Relaxed surfaces of ZrMnFe (Imma)

Miller indices refer to the conventional cell with roughly a = 5.1 Å, b = 5.1 Å, c = 7.2 Å. A slab's termination, or an adsorbate's site, needn't be the most stable one. Unless it was free, the lattice is the bulk crystal's, which may come from another functional.

A (011) slab (6 Fe, 6 Mn and 6 Zr atoms, net moment 25 μB), relaxed in r2SCAN with the first 6 atoms held:
18
Lattice="4.9761 0 0 -2.4881 4.4071 0 0 0 26.0145" pbc="T T F"
Zr 2.488 0.051 11.694
Mn 0 1.526 12.224
Zr 2.488 3.001 12.755
Fe 1.244 0.849 14.321
Fe 3.732 0.849 14.321
Mn 0 3.052 14.321
Zr 0 1.484 7.607
Mn 2.488 2.937 7.944
Zr 2.488 0.018 8.635
Mn 0 0.029 10.099
Fe -1.242 2.23 10.101
Fe 1.242 2.23 10.101
Zr 2.488 3.101 15.877
Mn 2.488 0.183 16.409
Zr 0 1.639 17.035
Fe -1.265 3.856 18.378
Fe 1.265 3.856 18.378
Mn 2.488 1.669 18.596

A (101) slab (6 Fe, 6 Mn and 6 Zr atoms, net moment 25.3 μB), relaxed in r2SCAN with the first 6 atoms held:
18
Lattice="5.0609 0 0 -2.4031 4.4539 0 0 0 25.7037" pbc="T T F"
Mn 2.614 1.46 11.58
Mn -1.118 3.687 11.58
Fe 1.413 3.687 11.58
Zr 0.107 1.446 13.116
Fe 0.19 4.417 13.62
Zr 2.675 2.933 14.124
Mn 1.343 2.23 7.5
Mn 2.662 4.44 7.5
Fe -1.189 2.219 7.72
Zr 0.158 4.436 8.946
Fe 2.631 2.96 9.55
Zr 0.074 1.466 10.057
Fe 1.372 0.691 15.696
Mn 3.884 0.693 15.69
Mn 0.16 2.933 15.69
Zr 2.709 2.914 17.141
Fe 0.173 1.407 17.71
Zr 0.208 4.406 18.119

A (013) slab (20 Fe, 20 Mn and 20 Zr atoms, net moment 86 μB), relaxed in r2SCAN:
60
Lattice="8.9115 0 0 2.7786 9.5565 0 0 0 25.7988" pbc="T T F"
Mn 2.838 9.536 7.389
Zr 7.171 8.32 8.329
Zr 5.763 3.471 8.355
Mn 6.663 0.648 8.536
Mn 8.09 5.427 8.495
Fe 2.908 3.082 8.632
Fe 3.579 5.384 8.619
Fe 4.319 7.869 8.639
Fe 2.201 0.599 8.654
Zr 8.871 2.587 8.86
Zr 10.273 7.391 8.852
Mn 4.379 1.315 9.713
Mn 5.777 6.094 9.678
Zr 8.841 0.018 10.472
Zr 10.237 4.798 10.5
Mn 2.109 1.982 10.747
Fe 6.579 1.993 10.698
Fe 7.279 4.339 10.673
Mn 3.498 6.751 10.734
Fe 7.98 6.771 10.672
Fe 8.651 9.125 10.697
Zr 4.293 3.935 11.031
Zr 5.683 8.71 11.031
Mn 8.765 2.631 11.811
Mn 10.156 7.413 11.81
Zr 4.327 1.334 12.66
Zr 5.722 6.108 12.651
Fe 1.352 0.902 12.899
Fe 2.047 3.291 12.902
Mn 6.501 3.292 12.898
Fe 2.742 5.681 12.899
Fe 3.436 8.07 12.897
Mn 7.894 8.069 12.901
Zr 7.289 0.471 13.139
Zr 8.673 5.253 13.148
Mn 4.239 3.948 13.989
Mn 5.63 8.73 13.987
Zr 8.712 2.651 14.767
Zr 10.102 7.426 14.768
Fe 5.745 2.237 15.102
Mn 1.985 4.611 15.064
Fe 6.415 4.591 15.126
Fe 7.116 7.022 15.126
Mn 3.374 9.379 15.052
Fe 7.816 9.368 15.101
Zr 2.775 1.786 15.327
Zr 4.158 6.563 15.299
Mn 7.237 0.489 16.086
Mn 8.618 5.267 16.12
Zr 4.122 3.97 16.947
Zr 5.524 8.774 16.939
Fe 0.504 1.206 17.145
Fe 1.165 3.492 17.159
Fe 1.905 5.977 17.18
Fe 2.575 8.279 17.167
Mn 4.954 1.157 17.263
Mn 6.305 5.934 17.304
Zr 8.632 7.89 17.444
Zr 7.224 3.041 17.47
Mn 2.646 1.825 18.41

A (121) slab (20 Fe, 20 Mn and 20 Zr atoms, net moment 85.7 μB), relaxed in r2SCAN:
60
Lattice="5.0609 0 0 0.0816 16.6058 0 0 0 25.9431" pbc="T T F"
Fe 3.647 2.748 7.665
Zr 3.799 7.141 8.363
Zr 1.263 15.5 8.376
Mn 3.733 0.413 8.528
Mn 1.306 8.748 8.522
Mn 5.049 4.59 8.591
Mn 2.528 12.857 8.561
Fe 2.566 4.597 8.713
Fe 5.1 12.956 8.731
Zr 1.227 1.974 8.838
Zr 3.873 10.21 8.984
Fe 1.29 6.447 9.719
Fe 3.838 14.735 9.698
Zr 3.798 2.63 10.515
Zr 1.355 10.935 10.556
Fe 0.06 8.308 10.74
Mn 2.616 8.302 10.738
Mn 0.096 16.596 10.738
Fe 2.601 16.598 10.743
Mn 1.293 4.146 10.792
Mn 3.871 12.433 10.766
Zr 3.852 5.664 11.076
Zr 1.369 13.973 11.072
Fe 1.304 1.869 11.867
Fe 3.901 10.171 11.877
Zr 1.348 6.386 12.701
Zr 3.926 14.685 12.712
Fe 0.076 3.738 12.976
Mn 2.607 3.727 12.975
Mn 3.9 7.891 12.972
Fe 2.663 12.044 12.967
Mn 0.132 12.055 12.968
Mn 1.41 16.194 12.972
Zr 3.874 1.098 13.232
Zr 1.391 9.397 13.242
Fe 3.899 5.612 14.066
Fe 1.435 13.914 14.076
Zr 1.371 1.81 14.871
Zr 3.948 10.119 14.867
Mn 3.929 3.349 15.177
Mn 0.124 7.481 15.205
Fe 2.679 7.474 15.203
Mn 1.446 11.637 15.152
Fe 0.22 15.791 15.2
Mn 2.725 15.793 15.205
Zr 1.384 4.848 15.387
Zr 4.002 13.152 15.429
Fe 3.963 1.048 16.245
Fe 1.45 9.335 16.224
Zr 3.928 5.573 16.959
Zr 1.512 13.809 17.105
Fe 2.7 2.826 17.212
Fe 0.173 11.186 17.23
Mn 0.212 2.925 17.382
Mn 1.433 7.035 17.421
Mn 2.751 11.193 17.352
Mn 4.067 15.369 17.415
Zr 1.476 0.282 17.568
Zr 4.002 8.641 17.58
Fe 4.153 13.035 18.278

A (110) slab (12 Fe, 12 Mn and 12 Zr atoms, net moment 51.1 μB), relaxed in r2SCAN:
36
Lattice="7.1265 0 0 0 7.1877 0 0 0 25.7723" pbc="T T F"
Zr 4.389 2.718 7.7
Mn 7.037 1.95 8.307
Mn 3.621 5.391 8.318
Fe 5.179 0.15 8.522
Fe 1.833 3.539 8.546
Zr 6.351 4.627 9.205
Zr 2.595 0.816 9.328
Mn 7.107 0.027 10.199
Fe 5.328 1.809 10.196
Mn 3.618 3.574 10.198
Fe 1.829 5.356 10.205
Zr 0.884 2.667 11.079
Zr 4.464 6.227 11.096
Mn 3.581 1.717 11.986
Fe 5.369 3.521 11.988
Mn 0.017 5.302 11.966
Fe 1.804 7.116 11.973
Zr 6.262 0.792 12.886
Zr 2.698 4.375 12.886
Fe 1.805 1.647 13.784
Mn 0.018 3.45 13.786
Fe 5.367 5.239 13.799
Mn 3.58 7.053 13.807
Zr 4.448 2.501 14.693
Zr 0.9 6.128 14.676
Mn 0.055 1.594 15.574
Fe 1.764 3.358 15.576
Mn 3.544 5.14 15.574
Fe 5.393 6.999 15.568
Zr 6.158 4.352 16.445
Zr 2.787 0.54 16.568
Fe 5.396 1.628 17.227
Fe 1.616 5.018 17.25
Mn 3.474 3.217 17.465
Mn 0.057 6.964 17.454
Zr 0.825 2.45 18.073

A (010) slab (10 Fe, 10 Mn and 10 Zr atoms, net moment 40.5 μB), relaxed in r2SCAN with the first 12 atoms held:
30
Lattice="4.9761 0 0 0 7.1265 0 0 0 26.6699" pbc="T T F"
Zr 2.488 0.88 11.39
Zr 0 2.683 11.39
Fe 1.244 5.345 11.39
Fe 3.732 5.345 11.39
Mn 0 0 12.687
Mn 2.488 3.563 12.687
Fe 1.244 1.782 13.983
Fe 3.732 1.782 13.983
Zr 0 4.443 13.983
Zr 2.488 6.246 13.983
Mn 0 0 15.28
Mn 2.488 3.563 15.28
Mn 2.488 3.585 7.43
Mn 0 7.105 7.43
Zr 0 4.409 8.822
Zr 2.488 6.281 8.822
Fe 1.244 1.782 8.874
Fe 3.732 1.782 8.874
Mn 2.488 3.58 10.055
Mn 0 7.11 10.055
Zr 2.488 0.89 16.534
Zr 0 2.673 16.534
Fe 1.244 5.345 16.581
Fe 3.732 5.345 16.581
Mn 2.488 3.645 17.919
Mn 0 7.045 17.919
Fe 1.244 1.782 19.026
Fe 3.732 1.782 19.026
Zr 0 4.381 19.068
Zr 2.488 6.309 19.068

A (211) slab (20 Fe, 20 Mn and 20 Zr atoms, net moment 86 μB), relaxed in r2SCAN:
60
Lattice="5.0609 0 0 0.3411 16.9846 0 0 0 25.699" pbc="T T F"
Mn 5.306 16.977 7.409
Zr 5.139 4.678 8.304
Zr 2.755 13.215 8.306
Mn 1.299 2.009 8.545
Mn 4.054 10.406 8.512
Fe 2.671 6.301 8.625
Fe 5.319 14.769 8.631
Fe 3.873 1.966 8.678
Fe 1.546 10.439 8.748
Zr 2.874 16.28 8.825
Zr 0.249 7.769 8.892
Mn 0.26 12.421 9.618
Mn 2.656 3.941 9.658
Zr 0.059 0.084 10.429
Zr 2.81 8.558 10.478
Fe 2.63 1.62 10.7
Fe 1.463 5.895 10.683
Mn 4.032 5.874 10.673
Fe 0.289 10.091 10.705
Mn 1.637 14.353 10.673
Fe 4.144 14.368 10.691
Zr 0.143 3.183 10.973
Zr 2.85 11.669 10.968
Mn 0.281 7.814 11.785
Mn 2.954 16.311 11.773
Zr 2.706 3.987 12.574
Zr 0.355 12.466 12.584
Fe 1.403 1.278 12.843
Mn 3.935 1.273 12.843
Fe 0.233 5.519 12.849
Fe 2.934 14.012 12.849
Mn 1.592 9.766 12.856
Fe 4.124 9.761 12.856
Zr 2.82 7.052 13.125
Zr 0.452 15.558 13.115
Mn 0.185 3.225 13.914
Mn 2.914 11.713 13.926
Zr 0.323 7.856 14.726
Zr 3.018 16.355 14.73
Fe 0.177 0.948 14.994
Fe 4.064 5.144 15.016
Mn 1.495 5.165 15.026
Fe 2.897 9.419 14.999
Fe 1.724 13.655 15.008
Mn 4.231 13.67 15.025
Zr 2.717 2.481 15.221
Zr 0.407 10.955 15.27
Mn 2.87 7.098 16.041
Mn 0.547 15.603 16.081
Zr 0.217 3.27 16.807
Zr 2.994 11.744 16.874
Fe 3.981 0.6 16.951
Fe 1.654 9.073 17.021
Fe 2.856 4.738 17.074
Fe 0.549 13.255 17.068
Mn 1.473 0.633 17.187
Mn 4.228 9.03 17.153
Zr 0.388 6.361 17.395
Zr 3.113 14.808 17.393
Mn 0.562 11.047 18.29

A (112) slab (10 Fe, 10 Mn and 10 Zr atoms, net moment 41.4 μB), relaxed in r2SCAN with the first 12 atoms held:
30
Lattice="5.0609 0 0 -0.2114 7.1846 0 0 0 26.3894" pbc="T T F"
Fe 3.754 1.759 11.302
Mn 1.118 5.352 11.302
Zr 1.268 0.824 12.559
Fe -0.084 3.518 12.566
Mn 2.446 3.518 12.566
Zr 3.625 6.212 12.574
Mn 3.775 1.685 13.831
Fe 1.139 5.278 13.831
Zr 1.222 2.546 15.103
Zr 3.714 4.343 15.088
Mn -0.168 7.037 15.095
Fe 2.362 7.037 15.095
Mn 2.425 3.674 7.447
Zr 1.188 0.949 7.573
Zr 3.618 6.281 7.586
Fe -0.092 3.716 7.686
Mn 3.71 1.756 8.708
Fe 1.125 5.49 8.716
Zr 1.172 2.673 10.049
Fe 2.331 7.169 10.022
Mn 4.847 7.171 10.018
Zr 3.672 4.468 10.059
Fe 3.808 1.593 16.424
Mn 1.165 5.23 16.372
Zr 1.321 0.681 17.589
Fe -0.026 3.381 17.57
Mn 2.48 3.375 17.629
Zr 3.666 5.989 17.641
Fe 1.088 5.271 18.81
Mn 3.9 1.433 18.973

A (103) slab (20 Fe, 20 Mn and 20 Zr atoms, net moment 87.9 μB), relaxed in r2SCAN:
60
Lattice="5.1866 0 0 0 16.5422 0 0 0 25.7188" pbc="T T F"
Fe 3.89 1.294 7.635
Zr 1.297 4.85 8.343
Zr 3.89 13.176 8.345
Fe 3.89 3.416 8.585
Mn 0.013 7.505 8.574
Mn 2.581 7.505 8.574
Fe 1.297 11.674 8.577
Mn 2.609 15.792 8.556
Mn 5.171 15.792 8.556
Zr 1.297 1.873 8.814
Zr 3.89 10.21 8.954
Fe 1.297 13.908 9.648
Fe 3.89 5.651 9.652
Zr 3.89 1.151 10.436
Zr 1.297 9.443 10.455
Mn 0.012 3.78 10.687
Mn 2.581 3.78 10.687
Fe 3.89 7.93 10.674
Mn 2.606 12.055 10.701
Mn 5.174 12.055 10.701
Fe 1.297 16.17 10.709
Zr 1.297 6.384 10.983
Zr 3.89 14.655 10.994
Fe 1.297 1.879 11.785
Fe 3.89 10.169 11.779
Zr 3.89 5.645 12.584
Zr 1.297 13.912 12.583
Mn 0.002 8.276 12.846
Mn 2.592 8.276 12.846
Fe 1.297 4.136 12.859
Fe 3.89 12.407 12.859
Mn 0.002 16.537 12.872
Mn 2.592 16.537 12.872
Zr 3.89 2.626 13.135
Zr 1.297 10.901 13.135
Fe 1.297 6.392 13.934
Fe 3.89 14.644 13.94
Zr 1.297 1.887 14.736
Zr 3.89 10.158 14.724
Fe 3.89 0.341 15.044
Mn 0.012 4.491 15.032
Mn 2.581 4.491 15.032
Fe 1.297 8.643 15.01
Mn 2.606 12.759 15.018
Mn 5.174 12.759 15.018
Zr 3.89 7.12 15.283
Zr 1.297 15.37 15.264
Fe 3.89 2.62 16.067
Fe 1.297 10.905 16.071
Zr 3.89 14.604 16.765
Zr 1.297 6.398 16.905
Mn 0.013 0.766 17.145
Mn 2.581 0.766 17.145
Fe 3.89 4.855 17.134
Fe 1.297 13.139 17.142
Mn 2.609 9.021 17.163
Mn 5.171 9.021 17.163
Zr 1.297 3.421 17.376
Zr 3.89 11.637 17.373
Fe 3.89 6.977 18.083

A (100) slab (10 Fe, 10 Mn and 10 Zr atoms, net moment 41.6 μB), relaxed in r2SCAN with the first 12 atoms held:
30
Lattice="5.1866 0 0 0 7.1265 0 0 0 26.1963" pbc="T T F"
Zr 3.89 0.88 11.232
Mn 0 3.563 11.232
Mn 2.593 3.563 11.232
Zr 1.297 6.246 11.232
Fe 1.297 1.782 12.476
Fe 3.89 5.345 12.476
Mn 0 0 13.72
Mn 2.593 0 13.72
Zr 3.89 2.683 13.72
Zr 1.297 4.443 13.72
Fe 1.297 1.782 14.964
Fe 3.89 5.345 14.964
Fe 1.297 2.015 7.615
Fe 3.89 5.111 7.615
Mn 0 0 8.713
Mn 2.593 0 8.713
Zr 3.89 2.628 8.74
Zr 1.297 4.498 8.74
Fe 1.297 1.811 9.952
Fe 3.89 5.315 9.952
Zr 3.89 0.887 16.206
Mn 0 3.563 16.224
Mn 2.593 3.563 16.224
Zr 1.297 6.24 16.206
Fe 1.297 1.865 17.505
Fe 3.89 5.262 17.505
Zr 3.89 2.711 18.615
Zr 1.297 4.415 18.615
Mn 0 0 18.671
Mn 2.593 0 18.671

A (031) slab (28 Fe, 28 Mn and 28 Zr atoms, net moment 118.8 μB), relaxed in r2SCAN:
84
Lattice="4.9761 0 0 0 21.9997 0 0 0 26.761" pbc="T T F"
Mn 0 21.976 7.444
Zr 0 4.626 7.908
Zr 2.488 15.704 7.892
Mn 2.488 18.73 8.196
Mn 0 7.57 8.265
Fe 1.193 2.137 8.43
Fe 3.783 2.137 8.43
Fe 1.258 13.132 8.446
Fe 3.719 13.132 8.446
Zr 0 10.513 8.971
Zr 2.488 21.574 9.018
Mn 0 15.137 9.132
Mn 2.488 4.083 9.231
Zr 2.488 8.631 9.425
Zr 0 19.705 9.411
Mn 0 0.587 10.02
Fe 1.209 6.081 10.023
Fe 3.767 6.081 10.023
Mn 2.488 11.534 9.96
Fe 1.282 17.129 9.956
Fe 3.694 17.129 9.956
Zr 0 3.526 10.737
Zr 2.488 14.522 10.672
Mn 0 8.18 10.812
Mn 2.488 19.217 10.797
Zr 2.488 1.791 11.142
Zr 0 12.775 11.072
Mn 2.488 4.696 11.747
Fe 1.242 10.181 11.669
Fe 3.735 10.181 11.669
Mn 0 15.718 11.673
Fe 1.24 21.197 11.713
Fe 3.736 21.197 11.713
Zr 2.488 7.601 12.338
Zr 0 18.616 12.308
Mn 2.488 12.204 12.507
Mn 0 1.205 12.578
Zr 2.488 16.865 12.715
Zr 0 5.863 12.778
Fe 1.243 14.261 13.341
Fe 3.733 14.261 13.341
Fe 1.243 3.259 13.42
Fe 3.733 3.259 13.42
Mn 0 8.76 13.381
Mn 2.488 19.76 13.381
Zr 2.488 0.655 14.046
Zr 0 11.657 13.983
Mn 0 16.315 14.183
Mn 2.488 5.315 14.254
Zr 2.488 9.919 14.423
Zr 0 20.903 14.453
Mn 2.488 12.823 15.014
Fe 1.24 18.322 15.048
Fe 3.736 18.322 15.048
Mn 0 1.801 15.088
Fe 1.242 7.339 15.092
Fe 3.735 7.339 15.092
Zr 2.488 15.728 15.619
Zr 0 4.745 15.689
Mn 0 9.339 15.949
Zr 0 13.993 16.024
Mn 2.488 20.302 15.964
Zr 2.488 2.998 16.089
Fe 1.209 11.439 16.738
Fe 3.767 11.439 16.738
Mn 0 16.933 16.741
Fe 1.282 0.391 16.805
Fe 3.694 0.391 16.805
Mn 2.488 5.985 16.801
Zr 2.488 8.889 17.336
Zr 0 19.814 17.35
Mn 2.488 13.437 17.53
Mn 0 2.382 17.629
Zr 2.488 17.946 17.743
Zr 0 7.007 17.79
Fe 1.258 4.388 18.315
Fe 3.719 4.388 18.315
Fe 1.193 15.383 18.331
Fe 3.783 15.383 18.331
Mn 0 9.95 18.496
Mn 2.488 20.79 18.565
Zr 2.488 1.815 18.869
Zr 0 12.894 18.853
Mn 0 17.544 19.317
